Relaxed structures: I41/amd YSi2(001) on Fd-3m TiW(100) [bcc (100)]

5 cells of YSi2(001) on 4 of TiW(100), with [120] along [011]; the film is strained by +1.5% and +1.5% in the plane and −2.1% along its normal. The learned potential PET-MAD placed the film on the substrate, for up to three pairs of terminations. DFT then relaxed up to 6 Å on each side of the interface, with the rest of the substrate held and the rest of the film rigid, and the same atoms of each slab alone.

The strained slab of I41/amd YSi2(001) alone (40 Si and 20 Y atoms), relaxed in r2SCAN+rVV10:
60
Lattice="8.9677 0 0 0 8.9677 0 0 0 25.92" pbc="T T F"
Si 5.023 0.421 6.623
Si 8.611 2.215 6.623
Si 3.23 4.008 6.623
Si 6.817 5.802 6.623
Si 1.436 7.596 6.623
Y 2.333 1.318 7.724
Y 5.92 3.112 7.724
Y 0.54 4.905 7.724
Y 4.127 6.699 7.724
Y 7.714 8.492 7.724
Si 5.024 0.421 8.883
Si 8.611 2.214 8.883
Si 3.231 4.008 8.883
Si 6.817 5.801 8.883
Si 1.437 7.595 8.883
Si 0.54 0.421 10.081
Si 4.127 2.214 10.081
Si 7.714 4.008 10.081
Si 2.333 5.801 10.081
Si 5.92 7.595 10.081
Y 6.817 1.318 11.255
Y 1.436 3.112 11.255
Y 5.023 4.905 11.255
Y 8.61 6.699 11.255
Y 3.23 8.492 11.255
Si 0.54 0.422 12.356
Si 4.127 2.216 12.356
Si 7.714 4.009 12.356
Si 2.333 5.803 12.356
Si 5.92 7.596 12.356
Si 2.334 1.319 13.558
Si 5.921 3.112 13.558
Si 0.541 4.906 13.558
Si 4.128 6.699 13.558
Si 7.715 8.493 13.558
Y 5.024 0.419 14.674
Y 8.611 2.212 14.674
Y 3.231 4.006 14.674
Y 6.818 5.8 14.674
Y 1.437 7.593 14.674
Si 2.336 1.314 15.853
Si 5.923 3.108 15.853
Si 0.542 4.901 15.853
Si 4.13 6.695 15.853
Si 7.717 8.488 15.853
Si 6.827 1.317 17.068
Si 1.447 3.111 17.068
Si 5.034 4.904 17.068
Si 8.621 6.698 17.068
Si 3.24 8.492 17.068
Y 0.546 0.422 18.269
Y 4.133 2.216 18.269
Y 7.72 4.009 18.269
Y 2.339 5.803 18.269
Y 5.926 7.596 18.269
Si 6.82 1.319 19.347
Si 1.439 3.112 19.347
Si 5.027 4.906 19.347
Si 8.614 6.699 19.347
Si 3.233 8.493 19.347
